Relaxed structures: C2/m Ni3Sn4(100) on Fm-3m Co2FeSi(100)

3 cells of Ni3Sn4(100) on 4 of Co2FeSi(100), with [010] along [011]; the film is strained by +1.3% and −2.2% in the plane and +0.5% along its normal. The learned potential PET-MAD placed the film on the substrate, for up to three pairs of terminations. DFT then relaxed up to 6 Å on each side of the interface, with the rest of the substrate held and the rest of the film rigid, and the same atoms of each slab alone.

The interface (40 Co, 20 Fe, 18 Ni, 20 Si and 24 Sn atoms), relaxed in r2SCAN+rVV10:
122
Lattice="3.9508 0 0 0 15.8032 0 0 0 38.4" pbc="T T F"
Co 1.975 0 6.745
Co 0 1.975 6.745
Co 1.975 3.951 6.745
Co 0 5.926 6.745
Co 1.975 7.902 6.745
Co 0 9.877 6.745
Co 1.975 11.852 6.745
Co 0 13.828 6.745
Fe 0 0 8.142
Si 1.975 1.975 8.142
Fe 0 3.951 8.142
Si 1.975 5.926 8.142
Fe 0 7.902 8.142
Si 1.975 9.877 8.142
Fe 0 11.852 8.142
Si 1.975 13.828 8.142
Co 1.975 0 9.539
Co 0 1.975 9.539
Co 1.975 3.951 9.539
Co 0 5.926 9.539
Co 1.975 7.902 9.539
Co 0 9.877 9.539
Co 1.975 11.852 9.539
Co 0 13.828 9.539
Si 0 0 10.936
Fe 1.975 1.975 10.936
Si 0 3.951 10.936
Fe 1.975 5.926 10.936
Si 0 7.902 10.936
Fe 1.975 9.877 10.936
Si 0 11.852 10.936
Fe 1.975 13.828 10.936
Co 1.975 0 12.332
Co 0 1.975 12.332
Co 1.975 3.951 12.332
Co 0 5.926 12.332
Co 1.975 7.902 12.332
Co 0 9.877 12.332
Co 1.975 11.852 12.332
Co 0 13.828 12.332
Fe 0 0 13.729
Si 1.975 1.975 13.729
Fe 0 3.951 13.729
Si 1.975 5.926 13.729
Fe 0 7.902 13.729
Si 1.975 9.877 13.729
Fe 0 11.852 13.729
Si 1.975 13.828 13.729
Co 0 1.979 15.093
Co 1.975 3.967 15.121
Co 0 5.936 15.132
Co 1.975 7.901 15.144
Co 0 9.872 15.142
Co 1.975 11.833 15.133
Co 0 13.817 15.11
Co 1.975 15.793 15.11
Fe 1.976 1.987 16.467
Si 0 3.968 16.52
Fe 1.975 5.931 16.549
Si 3.95 11.842 16.549
Fe 1.976 13.797 16.506
Si 0 15.792 16.492
Si 0 7.898 16.571
Fe 1.975 9.869 16.554
Co 1.976 -0.001 17.833
Co 0 1.974 17.815
Co 1.975 3.941 17.897
Co 0.001 13.84 17.873
Co 0 5.908 17.957
Co 1.975 7.884 17.967
Co 0 9.88 17.955
Co 1.973 11.847 17.964
Si 1.976 1.939 19.135
Si 1.976 9.876 19.341
Si 1.977 13.882 19.276
Fe 0 15.774 19.29
Fe 0 3.914 19.37
Si 1.975 5.858 19.395
Fe 3.95 7.911 19.373
Fe 3.945 11.93 19.352
Ni 1.975 0.092 20.492
Ni 1.975 3.7 20.569
Ni 1.975 7.978 20.692
Sn 3.95 1.746 21.532
Sn 3.95 6.854 21.904
Sn 3.948 12.164 21.882
Sn 1.973 9.741 22.674
Sn 1.973 14.971 22.797
Sn 1.974 4.504 22.9
Ni 1.974 1.866 23.387
Ni 1.974 7.191 23.523
Ni 1.973 12.392 23.517
Ni 3.949 10.822 24.121
Ni 3.949 0.381 24.181
Ni 3.949 5.62 24.19
Sn 3.949 2.99 24.717
Sn 3.949 8.311 24.746
Sn 3.949 13.572 24.717
Sn 1.973 0.68 25.88
Sn 1.973 5.961 25.909
Sn 1.973 11.205 25.877
Ni 3.949 4.517 26.742
Ni 3.949 9.785 26.742
Ni 3.949 15.053 26.742
Sn 1.974 3.117 27.615
Sn 1.974 8.385 27.615
Sn 1.974 13.652 27.615
Sn 3.95 0.723 28.79
Sn 3.95 5.99 28.79
Sn 3.95 11.258 28.79
Ni 3.95 3.417 29.26
Ni 3.95 8.684 29.26
Ni 3.95 13.952 29.26
Ni 1.974 1.863 29.967
Ni 1.974 7.131 29.967
Ni 1.974 12.399 29.967
Sn 1.974 4.557 30.781
Sn 1.974 9.825 30.781
Sn 1.974 15.092 30.781
Sn 3.948 2.315 31.71
Sn 3.948 7.583 31.71
Sn 3.948 12.851 31.71

The strained slab of C2/m Ni3Sn4(100) alone (18 Ni and 24 Sn atoms), relaxed in r2SCAN+rVV10:
42
Lattice="3.9508 0 0 0 15.8032 0 0 0 25.6" pbc="T T F"
Ni 1.972 0.221 7.208
Ni 1.971 7.961 7.734
Ni 1.972 2.59 7.754
Sn 3.947 1.247 8.325
Sn 3.946 6.638 8.344
Sn 3.947 11.993 8.374
Sn 1.972 4.432 9.367
Sn 1.972 9.759 9.373
Sn 1.972 14.815 9.376
Ni 1.972 7.082 10.139
Ni 1.972 12.327 10.136
Ni 1.972 1.788 10.175
Ni 3.947 0.215 10.74
Ni 3.947 5.531 10.756
Ni 3.947 10.815 10.82
Sn 3.947 2.959 11.319
Sn 3.947 8.241 11.308
Sn 3.947 13.462 11.348
Sn 1.972 0.583 12.471
Sn 1.972 5.866 12.475
Sn 1.972 11.125 12.521
Ni 3.947 4.447 13.345
Ni 3.947 9.715 13.345
Ni 3.947 14.982 13.345
Sn 1.973 3.047 14.218
Sn 1.973 8.315 14.218
Sn 1.973 13.582 14.218
Sn 3.949 0.653 15.393
Sn 3.949 5.92 15.393
Sn 3.949 11.188 15.393
Ni 3.948 3.346 15.863
Ni 3.948 8.614 15.863
Ni 3.948 13.882 15.863
Ni 1.972 1.793 16.57
Ni 1.972 7.061 16.57
Ni 1.972 12.329 16.57
Sn 1.972 4.487 17.384
Sn 1.972 9.755 17.384
Sn 1.972 15.022 17.384
Sn 3.947 2.245 18.313
Sn 3.947 7.513 18.313
Sn 3.947 12.781 18.313

The interface (40 Co, 20 Fe, 18 Ni, 20 Si and 24 Sn atoms), relaxed in r2SCAN+rVV10:
122
Lattice="3.9508 0 0 0 15.8032 0 0 0 38.4" pbc="T T F"
Si 0 0 6.902
Fe 1.975 1.975 6.902
Si 0 3.951 6.902
Fe 1.975 5.926 6.902
Si 0 7.902 6.902
Fe 1.975 9.877 6.902
Si 0 11.852 6.902
Fe 1.975 13.828 6.902
Co 1.975 0 8.299
Co 0 1.975 8.299
Co 1.975 3.951 8.299
Co 0 5.926 8.299
Co 1.975 7.902 8.299
Co 0 9.877 8.299
Co 1.975 11.852 8.299
Co 0 13.828 8.299
Fe 0 0 9.695
Si 1.975 1.975 9.695
Fe 0 3.951 9.695
Si 1.975 5.926 9.695
Fe 0 7.902 9.695
Si 1.975 9.877 9.695
Fe 0 11.852 9.695
Si 1.975 13.828 9.695
Co 1.975 0 11.092
Co 0 1.975 11.092
Co 1.975 3.951 11.092
Co 0 5.926 11.092
Co 1.975 7.902 11.092
Co 0 9.877 11.092
Co 1.975 11.852 11.092
Co 0 13.828 11.092
Si 0 0 12.489
Fe 1.975 1.975 12.489
Si 0 3.951 12.489
Fe 1.975 5.926 12.489
Si 0 7.902 12.489
Fe 1.975 9.877 12.489
Si 0 11.852 12.489
Fe 1.975 13.828 12.489
Co 1.975 0 13.886
Co 0 1.975 13.886
Co 1.975 3.951 13.886
Co 0 5.926 13.886
Co 1.975 7.902 13.886
Co 0 9.877 13.886
Co 1.975 11.852 13.886
Co 0 13.828 13.886
Fe 0 0.006 15.293
Si 1.975 1.979 15.304
Fe 0 3.949 15.288
Si 1.975 5.922 15.298
Fe 0 7.897 15.28
Si 1.975 9.877 15.295
Fe 0 11.852 15.289
Si 1.975 13.831 15.3
Co 1.975 3.952 16.65
Co 0 5.927 16.648
Co 1.975 7.901 16.64
Co 0 9.863 16.648
Co 0 13.832 16.645
Co 1.975 0.016 16.651
Co 0 1.982 16.66
Co 1.975 11.843 16.65
Si 3.95 0.015 18.095
Fe 1.975 1.993 18.127
Si 0 3.959 18.058
Fe 1.975 5.935 18.092
Si 0 7.887 18.062
Fe 1.975 9.844 18.097
Si 0 11.797 18.058
Fe 1.975 13.861 18.07
Co 1.976 11.89 19.337
Co 3.95 13.766 19.342
Co 1.975 0.048 19.399
Co 0 1.984 19.439
Co 1.975 3.985 19.359
Co 0 6.001 19.367
Co 1.976 7.856 19.423
Co 0 9.778 19.376
Ni 0.002 11.751 20.716
Ni 3.95 15.672 20.724
Sn 0.001 4.098 21.061
Ni 1.975 5.872 21.072
Sn 1.975 9.941 21.135
Sn 1.973 13.906 21.266
Sn 3.95 7.378 21.662
Sn 3.945 1.51 22.531
Ni 3.948 9.589 22.917
Sn 3.947 12.099 23.084
Ni 3.946 14.655 23.064
Ni 3.946 3.891 23.482
Ni 1.973 7.932 23.502
Sn 1.971 5.374 23.958
Ni 1.971 2.481 24.071
Ni 1.972 13.264 24.138
Sn 1.971 15.791 24.387
Sn 1.972 10.352 24.55
Sn 3.947 7.993 25.341
Sn 3.946 2.882 25.757
Sn 3.947 13.499 25.765
Ni 1.971 1.454 26.459
Ni 1.971 6.722 26.459
Ni 1.971 11.989 26.459
Sn 3.948 0.054 27.332
Sn 3.948 5.322 27.332
Sn 3.948 10.589 27.332
Sn 1.973 2.927 28.507
Sn 1.973 8.195 28.507
Sn 1.973 13.463 28.507
Ni 1.972 0.353 28.977
Ni 1.972 5.621 28.977
Ni 1.972 10.889 28.977
Ni 3.947 4.068 29.684
Ni 3.947 9.336 29.684
Ni 3.947 14.603 29.684
Sn 3.947 1.494 30.497
Sn 3.947 6.762 30.497
Sn 3.947 12.029 30.497
Sn 1.971 4.52 31.427
Sn 1.971 9.787 31.427
Sn 1.971 15.055 31.427

The interface (40 Co, 20 Fe, 18 Ni, 20 Si and 24 Sn atoms), relaxed in r2SCAN+rVV10:
122
Lattice="3.9508 0 0 0 15.8032 0 0 0 38.4" pbc="T T F"
Si 0 0 6.755
Fe 1.975 1.975 6.755
Si 0 3.951 6.755
Fe 1.975 5.926 6.755
Si 0 7.902 6.755
Fe 1.975 9.877 6.755
Si 0 11.852 6.755
Fe 1.975 13.828 6.755
Co 1.975 0 8.152
Co 0 1.975 8.152
Co 1.975 3.951 8.152
Co 0 5.926 8.152
Co 1.975 7.902 8.152
Co 0 9.877 8.152
Co 1.975 11.852 8.152
Co 0 13.828 8.152
Fe 0 0 9.549
Si 1.975 1.975 9.549
Fe 0 3.951 9.549
Si 1.975 5.926 9.549
Fe 0 7.902 9.549
Si 1.975 9.877 9.549
Fe 0 11.852 9.549
Si 1.975 13.828 9.549
Co 1.975 0 10.946
Co 0 1.975 10.946
Co 1.975 3.951 10.946
Co 0 5.926 10.946
Co 1.975 7.902 10.946
Co 0 9.877 10.946
Co 1.975 11.852 10.946
Co 0 13.828 10.946
Si 0 0 12.343
Fe 1.975 1.975 12.343
Si 0 3.951 12.343
Fe 1.975 5.926 12.343
Si 0 7.902 12.343
Fe 1.975 9.877 12.343
Si 0 11.852 12.343
Fe 1.975 13.828 12.343
Co 1.975 0 13.739
Co 0 1.975 13.739
Co 1.975 3.951 13.739
Co 0 5.926 13.739
Co 1.975 7.902 13.739
Co 0 9.877 13.739
Co 1.975 11.852 13.739
Co 0 13.828 13.739
Si 1.975 1.977 15.139
Fe 0 3.956 15.136
Si 1.975 5.935 15.147
Fe 0 15.796 15.133
Fe 0 7.911 15.152
Si 1.975 9.881 15.166
Fe 0 11.847 15.156
Si 1.976 13.818 15.152
Co 1.975 0.004 16.489
Co 0 1.967 16.498
Co 1.975 3.951 16.482
Co 0 5.934 16.492
Co 1.975 7.917 16.523
Co 0 9.871 16.533
Co 1.975 11.85 16.524
Co 0 13.827 16.496
Si 0 0.021 17.917
Fe 1.975 1.952 17.924
Si 0 3.917 17.906
Fe 1.975 5.955 17.909
Fe 1.976 13.859 17.931
Si 0 7.888 18.009
Fe 1.975 9.879 17.981
Si 0 11.822 17.973
Co 1.975 3.912 19.122
Co 0 5.839 19.178
Co 0 13.83 19.181
Co 1.975 0.05 19.261
Co 0 2.007 19.311
Co 1.975 7.876 19.318
Co 3.95 9.832 19.284
Co 1.975 11.928 19.251
Ni 1.976 13.873 20.687
Sn 1.976 5.681 20.848
Sn 1.975 10.062 20.911
Ni 0 4.017 21.023
Sn 0 15.687 21.002
Sn 1.975 2.315 21.161
Sn 0.001 12.693 21.721
Ni 3.95 8.834 21.821
Sn 1.975 7.538 22.834
Sn 3.95 4.884 23.575
Sn 3.95 10.355 23.829
Sn 3.95 15.582 23.837
Ni 3.95 12.887 24.306
Ni 3.95 2.346 24.389
Ni 3.95 7.635 24.368
Ni 1.974 6.089 25.084
Ni 1.975 0.835 25.186
Ni 1.975 11.359 25.211
Sn 1.975 3.494 25.513
Sn 1.975 13.99 25.508
Sn 1.975 8.746 25.681
Sn 3.95 1.125 26.828
Sn 3.95 6.392 26.828
Sn 3.95 11.66 26.828
Ni 1.976 4.97 27.636
Ni 1.976 10.237 27.636
Ni 1.976 15.505 27.636
Sn 0.002 3.554 28.478
Sn 0.002 8.822 28.478
Sn 0.002 14.089 28.478
Sn 1.977 1.096 29.792
Sn 1.977 6.364 29.792
Sn 1.977 11.632 29.792
Ni 1.975 3.776 30.116
Ni 1.975 9.043 30.116
Ni 1.975 14.311 30.116
Ni 0.003 2.275 30.79
Ni 0.003 7.543 30.79
Ni 0.003 12.811 30.79
Sn 0.002 4.821 31.588
Sn 0.002 10.089 31.588
Sn 0.002 15.357 31.588

The strained slab of C2/m Ni3Sn4(100) alone (18 Ni and 24 Sn atoms), relaxed in r2SCAN+rVV10:
42
Lattice="3.9508 0 0 0 15.8032 0 0 0 24" pbc="T T F"
Sn 1.97 4.769 6.67
Sn 1.97 10.036 6.67
Sn 1.97 15.304 6.67
Ni 3.946 3.487 7.603
Ni 3.946 8.755 7.603
Ni 3.946 14.022 7.603
Sn 1.971 1.959 8.288
Sn 1.971 7.226 8.288
Sn 1.971 12.494 8.288
Sn 3.947 4.997 9.521
Sn 3.947 10.264 9.521
Sn 3.947 15.532 9.521
Ni 3.946 2.337 9.999
Ni 3.946 7.605 9.999
Ni 3.946 12.873 9.999
Ni 1.971 0.858 10.851
Ni 1.971 6.125 10.851
Ni 1.971 11.393 10.851
Sn 1.971 3.469 11.329
Sn 1.971 8.736 11.329
Sn 1.971 14.004 11.329
Sn 3.947 1.164 12.541
Sn 3.947 6.431 12.541
Sn 3.947 11.699 12.541
Ni 1.973 5.009 13.349
Ni 1.973 10.277 13.349
Ni 1.973 15.544 13.349
Sn 3.95 3.593 14.191
Sn 3.95 8.861 14.191
Sn 3.95 14.129 14.191
Sn 1.974 1.135 15.506
Sn 1.974 6.403 15.506
Sn 1.974 11.671 15.506
Ni 1.972 3.815 15.829
Ni 1.972 9.083 15.829
Ni 1.972 14.35 15.829
Ni 0 2.314 16.503
Ni 0 7.582 16.503
Ni 0 12.85 16.503
Sn 3.949 4.861 17.302
Sn 3.949 10.128 17.302
Sn 3.949 15.396 17.302
